Relaxed structures: P4/mbm Ta3B2(111) on P-3m1 Co2AlSi2(0001)

2 cells of Ta3B2(111) on 7 of Co2AlSi2(0001), with [01-1] along [1-100]; the film is strained by +0.3% and −4.2% in the plane and +1.1% along its normal. The learned potential PET-MAD placed the film on the substrate, for up to three pairs of terminations. DFT then relaxed up to 6 Å on each side of the interface, with the rest of the substrate held and the rest of the film rigid, and the same atoms of each slab alone.

The interface (21 Al, 40 B, 42 Co, 42 Si and 60 Ta atoms), relaxed in r2SCAN+rVV10:
205
Lattice="0 6.7271 0 -13.5936 -3.3635 0 0 0 40.32" pbc="T T F"
Si -9.71 -1.116 7.151
Si -5.826 -1.116 7.151
Si -11.652 2.247 7.151
Si -7.768 2.247 7.151
Si -3.884 2.247 7.151
Si 0 2.247 7.151
Si -1.942 5.611 7.151
Co -11.65 -2.237 7.895
Co -13.592 1.126 7.895
Co -9.708 1.126 7.895
Co -5.824 1.126 7.895
Co -1.94 1.126 7.895
Co -7.766 4.49 7.895
Co -3.882 4.49 7.895
Al -11.652 0.006 8.564
Al -7.768 0.006 8.564
Al -3.884 0.006 8.564
Al 0 0.006 8.564
Al -9.71 3.369 8.564
Al -5.826 3.369 8.564
Al -1.942 3.369 8.564
Co -9.71 -1.116 9.439
Co -5.826 -1.116 9.439
Co -11.652 2.248 9.439
Co -7.768 2.248 9.439
Co -3.884 2.248 9.439
Co 0 2.248 9.439
Co -1.942 5.611 9.439
Si -11.652 -2.237 10.23
Si -9.71 1.126 10.23
Si -5.826 1.126 10.23
Si -1.942 1.126 10.23
Si -7.768 4.49 10.23
Si -3.884 4.49 10.23
Si 0 4.49 10.23
Si -9.711 -1.119 11.665
Si -5.827 -1.119 11.665
Si -11.653 2.244 11.665
Si -7.769 2.244 11.665
Si -3.885 2.244 11.665
Si -0.001 2.244 11.665
Si -1.943 5.608 11.665
Co -11.652 -2.242 12.501
Co -9.71 1.121 12.501
Co -5.826 1.121 12.501
Co -1.942 1.121 12.501
Co -7.768 4.485 12.501
Co -3.884 4.485 12.501
Co 0 4.485 12.501
Al -11.652 0 13.243
Al -7.768 0 13.243
Al -3.884 0 13.243
Al 0 0 13.243
Al -9.71 3.363 13.243
Al -5.826 3.363 13.243
Al -1.942 3.363 13.243
Co -9.71 -1.121 13.984
Co -5.826 -1.121 13.984
Co -11.652 2.242 13.984
Co -7.768 2.242 13.984
Co -3.884 2.242 13.984
Co 0 2.242 13.984
Co -1.942 5.606 13.984
Si -9.701 1.138 14.849
Si -5.839 1.143 14.829
Si -1.94 1.12 14.834
Si -7.775 4.464 14.794
Si -3.865 4.477 14.824
Si 0 4.495 14.831
Si -11.653 -2.25 14.854
Si -9.716 -1.127 16.207
Si -5.829 -1.124 16.153
Si -7.774 2.248 16.236
Si -3.893 2.249 16.248
Si -1.935 5.605 16.245
Si -13.568 -1.134 16.255
Si -11.622 2.281 16.276
Co -7.785 4.447 16.994
Co -11.65 -2.238 17.131
Co -13.583 1.122 17.083
Co -1.943 1.104 17.084
Co -9.693 1.172 17.121
Co -5.841 1.152 17.075
Co -3.823 4.487 17.066
Al -11.624 0.045 17.831
Al -7.768 0.077 17.827
Al -9.706 3.346 17.847
Al -5.87 3.318 17.826
Al -13.579 3.357 17.784
Al -1.939 3.388 17.828
Al -3.858 -0.01 17.853
Co -5.862 -1.132 18.347
Co -9.682 -1.082 18.471
Co -3.912 2.215 18.623
Co -13.49 -1.114 18.67
Co -11.604 2.248 18.799
Co -1.937 5.665 18.933
Co -7.786 2.251 19.017
Si -7.85 4.557 19.156
Si -1.83 1.295 19.302
Si -0.04 4.437 19.294
Si -4.092 4.465 19.284
Si -5.78 0.912 19.427
Si -9.725 0.948 19.509
Si -11.354 -2.023 19.601
Ta -13.325 -3.283 20.622
Ta -6.155 -1.41 20.792
B -7.742 3.405 20.87
B -1.158 4.987 20.924
Ta -9.089 -1.321 21.245
Ta -5.43 2.706 21.301
Ta -12.3 0.986 21.388
Ta -10.173 2.815 21.417
Ta -2.406 0.268 21.47
Ta -7.739 1.076 21.499
Ta -1.011 2.686 21.502
Ta -3.345 4.49 21.658
B -10.042 0.592 22.291
B -3.264 2.278 22.386
Ta -11.617 -1.354 22.488
Ta -4.839 0.402 22.634
B -12.277 3.078 22.739
B -0.17 0.868 22.792
B -6.976 -0.778 22.851
B -5.436 4.794 22.901
Ta -7.574 3.684 23.188
Ta -0.776 5.336 23.243
B -9.124 1.776 23.347
B -2.307 3.417 23.469
Ta -9.016 -0.489 24.139
Ta -11.419 1.295 24.131
Ta -0.012 2.91 24.139
Ta -10.219 3.766 24.107
Ta -2.209 1.179 24.197
Ta -6.835 1.264 24.169
Ta -4.62 2.987 24.2
Ta -3.422 5.449 24.207
B -11.291 -0.944 24.911
B -4.504 0.746 24.969
Ta -12.837 -2.852 25.084
Ta -6.065 -1.155 25.116
B -13.482 1.607 25.483
B -6.709 3.309 25.486
B -8.178 4.407 25.475
B -1.354 6.074 25.495
Ta -8.821 2.141 25.866
Ta -2.004 3.814 25.892
B -10.357 0.23 26.038
B -3.563 1.92 26.072
Ta -10.241 -2.018 26.82
Ta -8.049 -0.278 26.816
Ta -3.445 -0.337 26.82
Ta -12.655 -0.217 26.814
Ta -1.252 1.404 26.816
Ta -5.859 1.464 26.814
Ta -11.45 2.246 26.816
Ta -4.653 3.928 26.816
B -12.528 -2.465 27.572
B -5.731 -0.783 27.572
Ta -7.28 4.04 27.757
Ta -0.483 5.722 27.757
B -7.928 1.769 28.14
B -9.398 2.883 28.143
B -1.131 3.451 28.14
B -2.602 4.565 28.143
Ta -10.049 0.609 28.522
Ta -3.252 2.291 28.522
B -11.6 -1.299 28.682
B -4.803 0.383 28.682
Ta -9.276 -1.808 29.471
Ta -7.091 -0.059 29.473
Ta -2.479 -0.126 29.471
Ta -12.685 0.722 29.476
Ta -0.294 1.623 29.473
Ta -5.888 2.404 29.476
Ta -11.473 3.184 29.47
Ta -4.676 4.866 29.47
B -6.979 4.405 30.223
B -0.182 6.086 30.223
Ta -8.521 2.496 30.367
Ta -1.725 4.178 30.367
B -9.133 0.241 30.792
B -10.626 1.386 30.802
B -2.337 1.923 30.792
B -3.829 3.068 30.802
Ta -11.298 -0.948 31.038
Ta -4.501 0.734 31.038
B -12.878 -2.868 31.336
B -6.081 -1.187 31.336
Ta -8.373 -1.614 32.114
Ta -1.577 0.068 32.114
Ta -12.71 1.609 32.127
Ta -5.913 3.291 32.127
Ta -7.008 0.819 32.309
Ta -0.211 2.5 32.309
Ta -10.596 3.478 32.275
Ta -3.799 5.16 32.275
B -8.252 2.799 32.682
B -1.455 4.48 32.682
Ta -9.763 0.961 32.908
Ta -2.966 2.642 32.908
B -10.355 -1.153 33.218
B -11.703 -0.19 33.223
B -3.558 0.529 33.218
B -4.906 1.492 33.223

The strained slab of P4/mbm Ta3B2(111) alone (40 B and 60 Ta atoms), relaxed in r2SCAN+rVV10:
100
Lattice="0 6.7271 0 -13.5936 -3.3635 0 0 0 25.6" pbc="T T F"
Ta -13.19 3.45 6.554
Ta -6.393 5.132 6.554
B -7.847 3.315 6.684
B -1.051 4.997 6.684
Ta -9.032 -1.409 7.222
Ta -2.235 0.273 7.222
Ta -12.328 1.043 7.223
Ta -5.531 2.725 7.223
Ta -7.775 1.056 7.391
Ta -0.978 2.738 7.391
Ta -10.137 2.833 7.384
Ta -3.341 4.515 7.384
B -10.041 0.595 8.092
B -3.244 2.276 8.092
Ta -11.601 -1.32 8.327
Ta -4.804 0.362 8.327
B -6.951 -0.81 8.632
B -0.154 0.872 8.632
B -12.257 3.095 8.621
B -5.46 4.777 8.621
Ta -7.568 3.664 9.069
Ta -0.772 5.346 9.069
B -9.113 1.756 9.229
B -2.316 3.438 9.229
Ta -9.004 -0.494 9.971
Ta -6.803 1.239 9.968
Ta -2.207 1.188 9.971
Ta -11.4 1.297 9.969
Ta -0.006 2.921 9.968
Ta -4.603 2.979 9.969
Ta -10.209 3.768 9.964
Ta -3.412 5.45 9.964
B -11.28 -0.937 10.742
B -4.484 0.744 10.742
Ta -12.836 -2.848 10.909
Ta -6.039 -1.166 10.909
B -13.482 1.615 11.302
B -6.685 3.296 11.302
B -8.155 4.403 11.303
B -1.358 6.085 11.303
Ta -8.799 2.135 11.691
Ta -2.002 3.817 11.691
B -10.348 0.231 11.871
B -3.552 1.913 11.871
Ta -10.228 -2.019 12.629
Ta -8.035 -0.279 12.625
Ta -3.431 -0.338 12.629
Ta -12.642 -0.218 12.623
Ta -1.239 1.403 12.625
Ta -5.845 1.463 12.623
Ta -11.436 2.245 12.625
Ta -4.64 3.926 12.625
B -12.514 -2.466 13.381
B -5.718 -0.784 13.381
Ta -7.267 4.039 13.566
Ta -0.47 5.721 13.566
B -7.915 1.768 13.949
B -1.118 3.45 13.949
B -9.385 2.882 13.952
B -2.588 4.564 13.952
Ta -10.036 0.608 14.331
Ta -3.239 2.289 14.331
B -11.587 -1.3 14.491
B -4.79 0.382 14.491
Ta -9.263 -1.809 15.28
Ta -7.078 -0.06 15.282
Ta -2.466 -0.127 15.28
Ta -12.672 0.721 15.285
Ta -0.281 1.622 15.282
Ta -5.875 2.402 15.285
Ta -11.459 3.183 15.28
Ta -4.663 4.865 15.28
B -6.966 4.404 16.032
B -0.169 6.085 16.032
Ta -8.508 2.495 16.176
Ta -1.711 4.177 16.176
B -9.12 0.24 16.601
B -10.613 1.385 16.611
B -2.323 1.922 16.601
B -3.816 3.067 16.611
Ta -11.284 -0.949 16.847
Ta -4.488 0.732 16.847
B -12.864 -2.87 17.146
B -6.068 -1.188 17.146
Ta -8.36 -1.615 17.924
Ta -1.563 0.066 17.924
Ta -12.697 1.608 17.936
Ta -5.9 3.29 17.936
Ta -6.995 0.817 18.118
Ta -0.198 2.499 18.118
Ta -10.583 3.477 18.084
Ta -3.786 5.159 18.084
B -8.239 2.798 18.491
B -1.442 4.479 18.491
Ta -9.75 0.959 18.717
Ta -2.953 2.641 18.717
B -10.342 -1.154 19.027
B -11.69 -0.191 19.032
B -3.545 0.528 19.027
B -4.893 1.491 19.032

The interface (21 Al, 40 B, 42 Co, 42 Si and 60 Ta atoms), relaxed in r2SCAN+rVV10:
205
Lattice="0 6.7271 0 -13.5936 -3.3635 0 0 0 40.32" pbc="T T F"
Si -9.71 -1.116 7.315
Si -5.826 -1.116 7.315
Si -11.652 2.247 7.315
Si -7.768 2.247 7.315
Si -3.884 2.247 7.315
Si 0 2.247 7.315
Si -1.942 5.611 7.315
Co -11.65 -2.237 8.058
Co -13.592 1.126 8.058
Co -9.708 1.126 8.058
Co -5.824 1.126 8.058
Co -1.94 1.126 8.058
Co -7.766 4.49 8.058
Co -3.882 4.49 8.058
Al -11.652 0.006 8.727
Al -7.768 0.006 8.727
Al -3.884 0.006 8.727
Al 0 0.006 8.727
Al -9.71 3.369 8.727
Al -5.826 3.369 8.727
Al -1.942 3.369 8.727
Co -9.71 -1.116 9.602
Co -5.826 -1.116 9.602
Co -11.652 2.248 9.602
Co -7.768 2.248 9.602
Co -3.884 2.248 9.602
Co 0 2.248 9.602
Co -1.942 5.611 9.602
Si -11.652 -2.237 10.393
Si -9.71 1.126 10.393
Si -5.826 1.126 10.393
Si -1.942 1.126 10.393
Si -7.768 4.49 10.393
Si -3.884 4.49 10.393
Si 0 4.49 10.393
Si -9.711 -1.119 11.829
Si -5.827 -1.119 11.829
Si -11.653 2.244 11.829
Si -7.769 2.244 11.829
Si -3.885 2.244 11.829
Si -0.001 2.244 11.829
Si -1.943 5.608 11.829
Co -11.652 -2.242 12.665
Co -9.71 1.121 12.665
Co -5.826 1.121 12.665
Co -1.942 1.121 12.665
Co -7.768 4.485 12.665
Co -3.884 4.485 12.665
Co 0 4.485 12.665
Al -11.652 0 13.406
Al -7.768 0 13.406
Al -3.884 0 13.406
Al 0 0 13.406
Al -9.71 3.363 13.406
Al -5.826 3.363 13.406
Al -1.942 3.363 13.406
Co -9.71 -1.121 14.148
Co -5.826 -1.121 14.148
Co -11.652 2.242 14.148
Co -7.768 2.242 14.148
Co -3.884 2.242 14.148
Co 0 2.242 14.148
Co -1.942 5.606 14.148
Si -11.659 -2.227 14.996
Si -9.69 1.118 14.981
Si -5.832 1.129 14.981
Si -1.934 1.132 15.014
Si -7.768 4.48 14.994
Si -3.881 4.483 15.016
Si -0.01 4.468 14.964
Si -11.652 2.244 16.324
Si -13.582 -1.137 16.396
Si -9.721 -1.128 16.396
Si -5.787 -1.143 16.401
Si -7.761 2.248 16.395
Si -3.864 2.267 16.428
Si -1.964 5.619 16.388
Co -9.681 1.093 17.218
Co -5.763 1.12 17.21
Co -7.799 4.494 17.249
Co -0.018 4.475 17.178
Co -11.653 -2.219 17.261
Co -1.926 1.14 17.299
Co -3.869 4.491 17.285
Al -5.871 3.341 17.944
Al -1.904 3.345 17.863
Al -13.57 -3.291 18.028
Al -11.723 -0.045 17.968
Al -7.776 0.089 17.951
Al -9.641 3.328 17.966
Al -3.878 0.003 18.089
Co -11.622 2.223 18.528
Co -5.886 -1.099 18.713
Co -1.896 5.673 18.72
Co -9.8 -1.16 18.815
Co -3.871 2.306 18.875
Co -0.034 2.233 19.219
Si -0.05 4.533 19.352
Si -9.898 0.952 19.475
Si -5.883 1.109 19.46
Co -7.936 2.392 19.5
Si -7.723 4.682 19.495
Si -11.595 -2.459 19.621
Si -1.985 1.078 19.675
Si -3.272 4.333 19.785
B -4.72 -0.953 20.395
B -3.055 -0.495 20.438
B -9.809 2.806 20.413
B -8.931 -0.998 20.784
Ta -5.439 3.528 20.79
Ta -11.909 1.919 20.993
B -13.468 0.016 21.071
B -6.824 1.646 21.175
Ta -11.201 -0.642 21.533
Ta -1.161 5.359 21.511
Ta -4.38 1.076 21.573
Ta -13.433 -2.304 21.696
Ta -6.687 -0.648 21.671
Ta -2.209 2.803 21.695
Ta -7.965 3.628 21.794
Ta -9.042 1.133 21.853
B -8.969 -1.079 22.541
B -2.097 0.618 22.532
Ta -3.721 5.397 22.631
Ta -10.487 3.75 22.737
B -4.35 3.124 22.954
B -5.844 4.251 23.041
B -11.136 1.43 23.096
B -12.641 2.595 23.067
Ta -13.256 0.315 23.413
Ta -6.444 1.985 23.453
B -1.181 1.785 23.606
B -7.991 0.076 23.678
Ta -5.687 -0.431 24.347
Ta -3.498 1.311 24.332
Ta -2.298 3.781 24.325
Ta -12.498 -2.102 24.366
Ta -10.301 -0.381 24.382
Ta -9.103 2.098 24.401
Ta -7.888 4.562 24.403
Ta -1.109 6.242 24.352
B -10.184 4.114 25.144
B -3.382 5.794 25.106
Ta -11.734 2.214 25.317
Ta -4.92 3.89 25.287
B -12.377 -0.054 25.69
B -5.563 1.621 25.689
B -7.038 2.727 25.7
B -0.254 4.414 25.683
Ta -7.694 0.463 26.08
Ta -0.897 2.145 26.08
B -9.244 -1.442 26.266
B -2.447 0.24 26.266
Ta -11.53 -1.887 27.017
Ta -4.733 -0.205 27.017
Ta -10.324 0.576 27.019
Ta -3.527 2.258 27.019
Ta -9.116 3.039 27.023
Ta -2.319 4.721 27.023
Ta -6.923 4.78 27.018
Ta -0.126 6.461 27.018
B -11.402 2.593 27.775
B -4.605 4.275 27.775
Ta -12.953 0.685 27.954
Ta -6.156 2.367 27.954
B -6.803 0.093 28.334
B -8.278 1.206 28.338
B -0.006 1.775 28.334
B -1.481 2.888 28.338
Ta -8.925 -1.062 28.725
Ta -2.128 0.62 28.725
B -10.472 3.759 28.9
B -3.675 5.441 28.9
Ta -11.557 -0.956 29.679
Ta -4.76 0.726 29.679
Ta -10.351 1.511 29.672
Ta -8.163 3.25 29.675
Ta -3.554 3.193 29.672
Ta -12.763 3.311 29.664
Ta -1.366 4.931 29.675
Ta -5.966 4.993 29.664
B -12.649 1.054 30.401
B -5.852 2.735 30.401
Ta -7.398 0.827 30.563
Ta -0.601 2.508 30.563
B -8.008 -1.423 30.989
B -9.499 -0.28 31.008
B -1.211 0.259 30.989
B -2.703 1.402 31.008
Ta -10.15 4.143 31.312
Ta -3.353 5.825 31.312
B -11.724 2.217 31.543
B -4.927 3.899 31.543
Ta -7.199 3.428 32.245
Ta -0.402 5.11 32.245
Ta -11.617 -0.033 32.265
Ta -4.82 1.649 32.265
Ta -12.748 -2.529 32.463
Ta -5.951 -0.847 32.463
Ta -9.45 1.757 32.463
Ta -2.653 3.439 32.463
B -7.143 1.151 32.953
B -0.346 2.833 32.953
Ta -8.604 -0.699 33.075
Ta -1.807 0.983 33.075

The strained slab of P4/mbm Ta3B2(111) alone (40 B and 60 Ta atoms), relaxed in r2SCAN+rVV10:
100
Lattice="0 6.7271 0 -13.5936 -3.3635 0 0 0 25.6" pbc="T T F"
B -11.437 -2.778 6.513
B -4.641 -1.096 6.513
B -10.08 2.996 6.515
B -3.283 4.678 6.515
Ta -12.025 1.834 6.865
Ta -5.228 3.516 6.865
B -13.53 -0.011 7.064
B -6.733 1.671 7.064
Ta -11.19 -0.677 7.515
Ta -4.393 1.005 7.515
Ta -7.98 3.646 7.51
Ta -1.184 5.327 7.51
Ta -13.407 -2.309 7.672
Ta -6.61 -0.627 7.672
Ta -9.066 1.204 7.667
Ta -2.269 2.886 7.667
B -8.903 -1.049 8.443
B -2.106 0.633 8.443
Ta -10.478 3.773 8.726
Ta -3.682 5.454 8.726
B -11.151 1.437 8.977
B -12.637 2.573 8.986
B -4.354 3.119 8.977
B -5.841 4.255 8.986
Ta -13.259 0.318 9.406
Ta -6.463 2 9.406
B -8.002 0.093 9.555
B -1.205 1.774 9.555
Ta -12.493 -2.097 10.318
Ta -10.293 -0.358 10.324
Ta -5.696 -0.415 10.318
Ta -3.496 1.324 10.324
Ta -9.091 2.104 10.314
Ta -2.295 3.786 10.314
Ta -7.892 4.57 10.319
Ta -1.095 6.252 10.319
B -10.167 4.129 11.104
B -3.37 5.811 11.104
Ta -11.723 2.221 11.265
Ta -4.926 3.902 11.265
B -12.369 -0.045 11.643
B -5.572 1.637 11.643
B -7.042 2.742 11.645
B -0.245 4.424 11.645
Ta -7.691 0.471 12.036
Ta -0.894 2.153 12.036
B -9.242 -1.434 12.223
B -2.445 0.248 12.223
Ta -11.527 -1.879 12.974
Ta -4.731 -0.197 12.974
Ta -10.322 0.584 12.975
Ta -3.525 2.266 12.975
Ta -9.113 3.047 12.979
Ta -2.317 4.729 12.979
Ta -6.921 4.788 12.975
Ta -0.124 6.469 12.975
B -11.4 2.601 13.731
B -4.603 4.283 13.731
Ta -12.95 0.693 13.91
Ta -6.154 2.375 13.91
B -6.801 0.101 14.291
B -8.275 1.214 14.295
B -0.004 1.783 14.291
B -1.478 2.896 14.295
Ta -8.923 -1.054 14.682
Ta -2.126 0.628 14.682
B -10.469 3.767 14.857
B -3.672 5.449 14.857
Ta -11.555 -0.948 15.635
Ta -4.758 0.734 15.635
Ta -10.348 1.519 15.628
Ta -3.552 3.201 15.628
Ta -12.76 3.319 15.621
Ta -8.16 3.258 15.632
Ta -1.364 4.939 15.632
Ta -5.963 5.001 15.621
B -12.646 1.062 16.358
B -5.85 2.743 16.358
Ta -7.396 0.835 16.52
Ta -0.599 2.516 16.52
B -8.006 -1.415 16.945
B -1.209 0.267 16.945
B -9.497 -0.272 16.965
B -2.7 1.41 16.965
Ta -10.148 4.151 17.269
Ta -3.351 5.833 17.269
B -11.721 2.225 17.499
B -4.924 3.907 17.499
Ta -11.614 -0.025 18.222
Ta -4.817 1.657 18.222
Ta -7.197 3.436 18.202
Ta -0.4 5.118 18.202
Ta -12.745 -2.521 18.42
Ta -5.948 -0.839 18.42
Ta -9.447 1.765 18.42
Ta -2.65 3.447 18.42
B -7.14 1.159 18.91
B -0.343 2.841 18.91
Ta -8.602 -0.691 19.032
Ta -1.805 0.991 19.032

The interface (21 Al, 40 B, 42 Co, 42 Si and 60 Ta atoms), relaxed in r2SCAN+rVV10:
205
Lattice="0 6.7271 0 -13.5936 -3.3635 0 0 0 40.32" pbc="T T F"
Si -9.71 -1.116 7.03
Si -5.826 -1.116 7.03
Si -11.652 2.247 7.03
Si -7.768 2.247 7.03
Si -3.884 2.247 7.03
Si 0 2.247 7.03
Si -1.942 5.611 7.03
Co -11.65 -2.237 7.774
Co -13.592 1.126 7.774
Co -9.708 1.126 7.774
Co -5.824 1.126 7.774
Co -1.94 1.126 7.774
Co -7.766 4.49 7.774
Co -3.882 4.49 7.774
Al -11.652 0.006 8.443
Al -7.768 0.006 8.443
Al -3.884 0.006 8.443
Al 0 0.006 8.443
Al -9.71 3.369 8.443
Al -5.826 3.369 8.443
Al -1.942 3.369 8.443
Co -9.71 -1.116 9.318
Co -5.826 -1.116 9.318
Co -11.652 2.248 9.318
Co -7.768 2.248 9.318
Co -3.884 2.248 9.318
Co 0 2.248 9.318
Co -1.942 5.611 9.318
Si -11.652 -2.237 10.109
Si -9.71 1.126 10.109
Si -5.826 1.126 10.109
Si -1.942 1.126 10.109
Si -7.768 4.49 10.109
Si -3.884 4.49 10.109
Si 0 4.49 10.109
Si -9.711 -1.119 11.544
Si -5.827 -1.119 11.544
Si -11.653 2.244 11.544
Si -7.769 2.244 11.544
Si -3.885 2.244 11.544
Si -0.001 2.244 11.544
Si -1.943 5.608 11.544
Co -11.652 -2.242 12.38
Co -9.71 1.121 12.38
Co -5.826 1.121 12.38
Co -1.942 1.121 12.38
Co -7.768 4.485 12.38
Co -3.884 4.485 12.38
Co 0 4.485 12.38
Al -11.652 0 13.122
Al -7.768 0 13.122
Al -3.884 0 13.122
Al 0 0 13.122
Al -9.71 3.363 13.122
Al -5.826 3.363 13.122
Al -1.942 3.363 13.122
Co -9.71 -1.121 13.863
Co -5.826 -1.121 13.863
Co -11.652 2.242 13.863
Co -7.768 2.242 13.863
Co -3.884 2.242 13.863
Co 0 2.242 13.863
Co -1.942 5.606 13.863
Si -11.652 -2.257 14.738
Si -9.712 1.134 14.73
Si -5.843 1.144 14.705
Si -1.944 1.121 14.704
Si -7.782 4.467 14.704
Si -3.871 4.487 14.697
Si -0.002 4.5 14.704
Si -5.855 -1.109 16.036
Si -13.572 -1.139 16.124
Si -9.729 -1.145 16.112
Si -7.807 2.261 16.13
Si -3.913 2.259 16.114
Si -1.946 5.624 16.117
Si -11.631 2.284 16.158
Co -1.955 1.113 16.942
Co -13.588 1.158 16.935
Co -5.868 1.154 16.939
Co -7.826 4.444 16.941
Co -3.857 4.504 16.925
Co -11.656 -2.258 17.025
Co -9.707 1.172 16.996
Al -5.887 3.332 17.643
Al -11.629 0.019 17.718
Al -3.886 0.02 17.69
Al -7.796 0.066 17.702
Al -1.967 3.407 17.658
Al -0.007 0.004 17.788
Al -9.705 3.347 17.867
Co -5.883 -1.098 18.214
Co -9.681 -1.108 18.406
Co -13.541 -1.077 18.475
Co -3.939 2.259 18.472
Co -11.636 2.222 18.669
Co -7.742 2.247 18.796
Co -2.059 5.635 18.832
Si -1.868 1.298 19.12
Si -4.233 4.539 19.135
Si -0.098 4.475 19.109
Si -7.603 4.627 19.185
Si -9.774 0.943 19.346
Si -5.763 0.866 19.307
Si -11.579 -2.153 19.436
B -7.993 3.308 20.657
B -1.188 4.938 20.726
Ta -5.62 2.83 20.947
Ta -9.252 -1.418 21.001
Ta -2.344 0.164 21.231
Ta -12.421 1.001 21.188
Ta -7.882 1.015 21.25
Ta -1.051 2.615 21.242
Ta -10.325 2.766 21.213
Ta -3.358 4.401 21.381
B -10.159 0.532 22.05
B -3.364 2.202 22.07
Ta -11.717 -1.384 22.296
Ta -4.948 0.36 22.254
B -7.031 -0.857 22.511
B -5.561 4.782 22.548
B -0.244 0.806 22.566
B -12.377 3.075 22.554
Ta -7.677 3.62 22.938
Ta -0.857 5.284 23.001
B -9.229 1.713 23.106
B -2.412 3.353 23.197
Ta -9.098 -0.543 23.875
Ta -2.305 1.127 23.921
Ta -6.92 1.206 23.873
Ta -11.514 1.257 23.895
Ta -4.725 2.947 23.885
Ta -0.113 2.864 23.915
Ta -10.312 3.722 23.881
Ta -3.523 5.411 23.924
B -11.386 -0.987 24.67
B -4.606 0.7 24.66
Ta -12.944 -2.902 24.848
Ta -6.161 -1.213 24.831
B -13.582 1.564 25.237
B -6.797 3.256 25.206
B -8.261 4.357 25.209
B -1.46 6.03 25.241
Ta -8.907 2.086 25.603
Ta -2.109 3.767 25.624
B -10.448 0.182 25.783
B -3.67 1.869 25.787
Ta -12.749 -0.264 26.549
Ta -5.952 1.418 26.549
Ta -10.335 -2.065 26.555
Ta -3.538 -0.383 26.555
Ta -8.142 -0.324 26.551
Ta -1.345 1.357 26.551
Ta -11.543 2.2 26.551
Ta -4.747 3.881 26.551
B -12.621 -2.511 27.307
B -5.824 -0.829 27.307
Ta -7.374 3.994 27.492
Ta -0.577 5.675 27.492
B -8.022 1.723 27.875
B -9.492 2.837 27.878
B -1.225 3.405 27.875
B -2.695 4.519 27.878
Ta -10.146 0.559 28.257
Ta -3.349 2.24 28.257
B -11.692 -1.341 28.421
B -4.895 0.341 28.421
Ta -9.363 -1.854 29.213
Ta -2.567 -0.172 29.213
Ta -7.182 -0.107 29.2
Ta -12.78 0.682 29.215
Ta -0.385 1.574 29.2
Ta -5.983 2.364 29.215
Ta -11.566 3.139 29.196
Ta -4.77 4.821 29.196
B -7.06 4.373 29.983
B -0.263 6.055 29.983
Ta -8.612 2.453 30.099
Ta -1.815 4.135 30.099
B -9.246 0.187 30.523
B -10.734 1.314 30.525
B -2.449 1.869 30.523
B -3.937 2.996 30.525
Ta -11.394 -0.994 30.799
Ta -4.597 0.688 30.799
B -12.919 -2.852 31.107
B -6.122 -1.17 31.107
Ta -8.416 -1.623 31.904
Ta -1.62 0.059 31.904
Ta -7.206 0.865 31.93
Ta -12.779 1.62 31.896
Ta -0.409 2.547 31.93
Ta -5.982 3.301 31.896
Ta -10.566 3.356 31.906
Ta -3.769 5.038 31.906
B -8.34 2.801 32.453
B -1.543 4.482 32.453
Ta -9.914 0.844 32.683
Ta -3.118 2.526 32.683
B -10.584 -1.325 33.011
B -11.931 -0.295 33.011
B -3.787 0.357 33.011
B -5.134 1.386 33.011
Ta -12.554 -2.468 33.385
Ta -5.757 -0.787 33.385

The strained slab of P4/mbm Ta3B2(111) alone (40 B and 60 Ta atoms), relaxed in r2SCAN+rVV10:
100
Lattice="0 6.7271 0 -13.5936 -3.3635 0 0 0 25.92" pbc="T T F"
B -8.101 3.174 6.592
B -1.304 4.856 6.592
Ta -9.139 -1.491 7.043
Ta -2.342 0.191 7.043
Ta -12.597 1.09 7.056
Ta -5.8 2.772 7.057
Ta -7.954 1.021 7.257
Ta -1.157 2.703 7.258
Ta -10.293 2.799 7.264
Ta -3.496 4.481 7.264
B -10.223 0.535 7.88
B -3.427 2.217 7.88
Ta -11.757 -1.338 8.182
Ta -4.96 0.343 8.182
B -7.079 -0.847 8.473
B -0.283 0.835 8.474
B -12.431 3.105 8.461
B -5.634 4.787 8.461
Ta -7.74 3.631 8.899
Ta -0.943 5.313 8.899
B -9.29 1.714 9.079
B -2.494 3.396 9.079
Ta -9.163 -0.524 9.802
Ta -6.964 1.216 9.809
Ta -2.366 1.157 9.802
Ta -11.57 1.274 9.798
Ta -0.167 2.898 9.809
Ta -4.774 2.955 9.798
Ta -10.374 3.746 9.813
Ta -3.577 5.428 9.813
B -11.446 -0.963 10.577
B -4.65 0.719 10.577
Ta -13.005 -2.879 10.762
Ta -6.209 -1.197 10.762
B -6.845 3.273 11.143
B -8.316 4.379 11.148
B -0.048 4.955 11.143
B -1.519 6.06 11.148
Ta -8.965 2.107 11.529
Ta -2.168 3.789 11.529
B -10.512 0.205 11.705
B -3.716 1.887 11.705
Ta -10.391 -2.044 12.469
Ta -3.595 -0.362 12.469
Ta -8.199 -0.304 12.465
Ta -12.805 -0.243 12.463
Ta -6.009 1.439 12.463
Ta -1.402 1.378 12.465
Ta -11.6 2.22 12.465
Ta -4.803 3.902 12.465
B -12.678 -2.49 13.221
B -5.881 -0.809 13.221
Ta -7.43 4.014 13.407
Ta -0.633 5.696 13.407
B -8.078 1.743 13.789
B -9.548 2.857 13.792
B -1.281 3.425 13.789
B -2.752 4.539 13.792
Ta -10.202 0.579 14.171
Ta -3.405 2.261 14.171
B -11.748 -1.32 14.335
B -4.952 0.362 14.335
Ta -9.42 -1.833 15.128
Ta -2.623 -0.152 15.128
Ta -7.238 -0.087 15.114
Ta -12.836 0.703 15.129
Ta -0.441 1.595 15.114
Ta -6.04 2.384 15.129
Ta -11.623 3.16 15.111
Ta -4.826 4.842 15.111
B -7.116 4.394 15.897
B -0.32 6.075 15.897
Ta -8.669 2.473 16.014
Ta -1.872 4.155 16.014
B -9.302 0.207 16.437
B -10.79 1.335 16.439
B -2.506 1.889 16.437
B -3.994 3.016 16.439
Ta -11.45 -0.973 16.713
Ta -4.653 0.709 16.713
B -12.975 -2.831 17.022
B -6.178 -1.149 17.022
Ta -8.473 -1.602 17.818
Ta -1.676 0.079 17.818
Ta -7.263 0.886 17.845
Ta -12.836 1.64 17.811
Ta -0.466 2.567 17.845
Ta -6.039 3.322 17.811
Ta -10.622 3.377 17.82
Ta -3.825 5.058 17.82
B -8.396 2.821 18.367
B -1.6 4.503 18.367
Ta -9.971 0.865 18.597
Ta -3.174 2.546 18.597
B -10.64 -1.304 18.925
B -11.987 -0.275 18.926
B -3.843 0.378 18.925
B -5.19 1.407 18.926
Ta -12.61 -2.448 19.299
Ta -5.814 -0.766 19.299
